Relaxed structures from a DFT study of the reaction C3H9OSi* + H* → C3H10OSi at a full inhibitor layer of (dimethylamino)trimethylsilane (bound by SiMe3(NMe2) + H* → SiC3H9* + C2H7N; 2.5 per nm²) on α-cristobalite SiO2(101) with 4.9 single silanols per nm²

They can include metastable forms and reference structures, such as a clean host or a free molecule. Learned potentials proposed many of the starting structures, and made any amorphous part.

A slab (C12H48O64Si36), relaxed in r2SCAN+rVV10 with the first 40 atoms held:
160
Lattice="12.8567 0 0 -2.0524 12.6918 0 0 0 27.5" pbc="T T F"
H 7.08 2.814 6
H 3.353 5.987 6
H -0.375 9.16 6
H 8.755 12.333 6
H 1.73 0.184 6.474
H 10.859 3.357 6.474
H 7.132 6.53 6.474
H 3.405 9.703 6.474
O 5.86 1.102 7.332
O 2.133 4.275 7.332
O 11.262 7.448 7.332
O 7.535 10.621 7.332
Si 6.589 2.542 7.355
Si 2.862 5.715 7.355
Si -0.866 8.888 7.355
Si 8.264 12.061 7.355
Si 2.254 0.295 7.843
O 9.267 0.518 7.773
Si 11.383 3.467 7.843
O 5.539 3.691 7.773
Si 7.656 6.64 7.843
O 1.812 6.864 7.773
Si 3.929 9.813 7.843
O 10.941 10.037 7.773
O 0 2.816 7.898
O 9.129 5.989 7.898
O 5.402 9.162 7.898
O 1.675 12.335 7.898
Si 5.232 0.017 8.345
O 2.383 1.84 8.29
Si 1.505 3.19 8.345
O 11.512 5.013 8.29
Si 10.634 6.363 8.345
O 7.785 8.186 8.29
Si 6.907 9.536 8.345
O 4.058 11.358 8.29
O 7.806 2.577 8.414
O 4.078 5.75 8.414
O 0.351 8.923 8.414
O 9.481 12.096 8.414
Si 9.099 1.718 8.844
Si 5.378 4.894 8.847
Si 1.646 8.064 8.842
Si 10.784 11.242 8.847
O 10.407 2.668 8.867
O 6.682 5.847 8.864
O 2.952 9.015 8.865
O -0.774 12.199 8.862
O 5.223 0.653 9.832
O 1.576 3.806 9.836
O 10.643 6.974 9.843
O 6.988 10.14 9.844
O 8.846 1.118 10.32
O 5.182 4.318 10.34
O 1.399 7.463 10.317
O 10.63 10.671 10.347
O 0.101 2.15 11.22
O 5.514 8.474 11.212
Si 4.622 0.396 11.307
Si 0.92 3.542 11.283
O 9.261 5.301 11.323
Si 10.033 6.722 11.315
Si 6.336 9.863 11.292
O 1.805 11.662 11.304
O -0.093 4.756 11.609
O 5.319 11.074 11.619
O 3.622 1.588 11.731
O 9.037 7.93 11.702
Si 9.411 1.285 11.823
Si 1.966 7.641 11.817
O 10.881 0.628 11.914
Si 5.701 4.524 11.857
O 3.431 6.974 11.922
Si -1.734 10.896 11.872
O 7.154 3.852 12.05
O -0.278 10.247 12.128
O 9.547 2.841 12.224
O 2.109 9.2 12.202
Si 12.378 1.1 12.305
O 5.837 6.083 12.258
Si 4.937 7.426 12.3
O -1.62 12.457 12.272
O 5.835 0.398 12.378
Si 8.693 4.206 12.379
O 11.223 6.729 12.416
Si 1.279 10.576 12.39
O 2.041 3.519 12.451
O 7.446 9.818 12.474
Si 5.083 12.211 12.74
O 8.42 0.497 12.831
Si 3.412 2.745 12.849
O 4.644 3.797 12.834
Si -0.306 5.874 12.754
O 0.959 6.878 12.826
Si 8.844 9.072 12.837
O 10.043 10.158 12.811
O 12.403 1.819 13.748
O 4.992 8.136 13.747
O 8.776 4.758 13.899
O 1.491 11.136 13.9
O -0.581 5.168 14.194
H 2.409 11.285 14.166
O 4.735 11.508 14.171
O 3.287 2.149 14.333
H -0.167 4.31 14.333
H 9.638 5.004 14.25
O 8.814 8.441 14.315
H 5.143 10.651 14.338
H -0.955 8.354 14.384
H 6.302 2.69 14.705
H 2.751 6.297 14.917
H 9.802 0.514 15.035
H 10.318 11.674 15.022
H 5.787 5.385 15.063
H -1.172 9.924 15.145
H 6.244 0.98 15.16
Si 12.104 1.394 15.331
H 9.776 2.252 15.326
H 7.01 6.619 15.293
Si 4.8 7.648 15.328
H 2.354 7.966 15.314
C -1.314 8.855 15.285
H -0.969 12.433 15.281
C 5.956 1.987 15.467
C 10.268 1.317 15.611
C 6.026 6.286 15.631
C 3.025 7.137 15.56
C 10.844 12.431 15.608
Si 9.789 8.357 15.667
Si 4.124 2.113 15.772
H 10.588 6.019 15.759
H 1.004 2.996 15.966
H 3.94 4.561 16.115
H -0.672 8.537 16.113
H 6.145 9.582 16.108
H 1.499 12.417 16.143
H 8.887 6.091 16.284
C 9.847 6.607 16.308
H 4.412 9.901 16.321
H 6.499 2.21 16.39
C 0.022 2.733 16.368
H -0.589 3.638 16.409
C 5.186 9.133 16.384
H 2.826 6.842 16.594
H 8.752 10.437 16.558
C 3.51 0.643 16.733
H 10.049 1.137 16.667
C 3.757 3.675 16.723
H 6.093 6.01 16.685
H 10.813 12.12 16.655
C 9.012 9.456 16.959
H 2.475 0.784 17.052
H 2.725 3.718 17.076
H 10.185 6.634 17.349
H 0.169 2.396 17.397
H 5.263 8.841 17.435
H 8.101 9.004 17.358
H 4.117 0.5 17.63
H 4.409 3.739 17.598
H 9.698 9.609 17.796

A slab (C9H38O63Si35), relaxed in r2SCAN+rVV10 with the first 40 atoms held:
145
Lattice="12.8567 0 0 -2.0524 12.6918 0 0 0 27.5" pbc="T T F"
H 7.08 2.814 6
H 3.353 5.987 6
H -0.375 9.16 6
H 8.755 12.333 6
H 1.73 0.184 6.474
H 10.859 3.357 6.474
H 7.132 6.53 6.474
H 3.405 9.703 6.474
O 5.86 1.102 7.332
O 2.133 4.275 7.332
O 11.262 7.448 7.332
O 7.535 10.621 7.332
Si 6.589 2.542 7.355
Si 2.862 5.715 7.355
Si -0.866 8.888 7.355
Si 8.264 12.061 7.355
Si 2.254 0.295 7.843
O 9.267 0.518 7.773
Si 11.383 3.467 7.843
O 5.539 3.691 7.773
Si 7.656 6.64 7.843
O 1.812 6.864 7.773
Si 3.929 9.813 7.843
O 10.941 10.037 7.773
O 0 2.816 7.898
O 9.129 5.989 7.898
O 5.402 9.162 7.898
O 1.675 12.335 7.898
Si 5.232 0.017 8.345
O 2.383 1.84 8.29
Si 1.505 3.19 8.345
O 11.512 5.013 8.29
Si 10.634 6.363 8.345
O 7.785 8.186 8.29
Si 6.907 9.536 8.345
O 4.058 11.358 8.29
O 7.806 2.577 8.414
O 4.078 5.75 8.414
O 0.351 8.923 8.414
O 9.481 12.096 8.414
Si 9.101 1.721 8.834
Si 5.371 4.891 8.847
O 10.402 2.678 8.863
O 6.673 5.848 8.856
Si 1.639 8.052 8.876
O 2.948 9.008 8.864
Si 10.781 11.281 8.902
O -0.737 12.166 8.851
O 1.931 3.797 9.755
O 5.19 0.54 9.878
O 10.653 6.945 9.868
O 6.889 10.053 9.879
O 8.891 1.126 10.32
O 5.189 4.287 10.333
O 1.387 7.467 10.369
O 10.532 11.192 10.521
O -0.047 2.446 10.893
Si 1.013 3.674 11.029
O 0.1 5.004 10.959
O 8.714 5.8 11.239
Si 4.483 0.25 11.303
Si 9.972 6.809 11.329
O 5.141 8.613 11.326
Si 6.211 9.836 11.334
O 1.646 11.512 11.318
O 3.459 1.454 11.644
O 8.023 3.245 11.626
O 5.443 11.209 11.703
Si 8.839 1.858 11.761
O 9.6 8.286 11.847
Si 5.088 4.822 11.855
O 4.2 6.169 11.882
Si 1.27 7.816 11.955
O 0.424 9.205 12.093
Si 10.646 11.761 12.067
Si 11.93 2.224 12.241
O 10.333 2.252 12.224
O 1.952 3.503 12.321
Si 8.035 4.739 12.27
O 5.633 0.241 12.444
Si -0.457 5.35 12.424
O 10.964 6.076 12.407
Si 4.293 7.71 12.384
O 7.359 9.558 12.432
O 12.31 0.63 12.518
O 6.518 5.208 12.48
O 2.746 8.179 12.51
Si 0.723 10.772 12.454
O -0.69 11.543 12.561
O 8.175 0.831 12.813
Si 3.243 2.615 12.756
O 4.49 3.645 12.782
O 0.592 6.575 12.837
Si 5.031 12.321 12.793
Si 8.897 9.336 12.877
O 9.643 10.778 12.876
O 12.213 3.764 13.044
O 8.726 4.741 13.733
H 9.683 4.796 13.775
O 4.994 7.875 13.814
O 1.453 10.895 13.901
H 2.41 10.983 13.935
O 2.991 1.968 14.185
O 4.843 11.65 14.262
O 8.919 8.738 14.366
H -0.836 8.984 14.397
H 5.514 11.043 14.585
H 10.878 6.332 15.108
H 2.57 6.416 15.091
H -1.414 10.476 15.144
H 5.458 5.129 15.178
C -1.298 9.401 15.296
Si 4.784 7.495 15.412
H 5.717 2.455 15.491
H 6.848 6.15 15.498
H 2.396 8.12 15.502
H 5.512 0.703 15.559
C 2.969 7.215 15.722
Si 9.949 8.548 15.657
Si 3.339 1.864 15.801
C 5.802 5.982 15.768
C 10.259 6.73 15.916
H 0.623 12.189 15.915
C 5.175 1.648 15.991
H 9.335 6.15 15.953
H 6.378 9.278 15.988
H -0.589 9.257 16.116
H 3.342 4.302 16.225
H 1.316 0.552 16.311
H 4.704 9.813 16.275
C 2.39 0.406 16.449
H 1.716 3.638 16.4
C 5.398 8.973 16.366
C 2.774 3.449 16.601
H 5.759 5.7 16.823
H 2.78 6.938 16.763
H 10.801 6.569 16.852
H 5.467 1.656 17.044
H 8.813 10.309 16.981
C 9.117 9.274 17.154
H 8.23 8.705 17.438
H 5.51 8.759 17.431
H 2.574 0.254 17.515
H 2.906 3.417 17.685
H 9.801 9.267 18.007
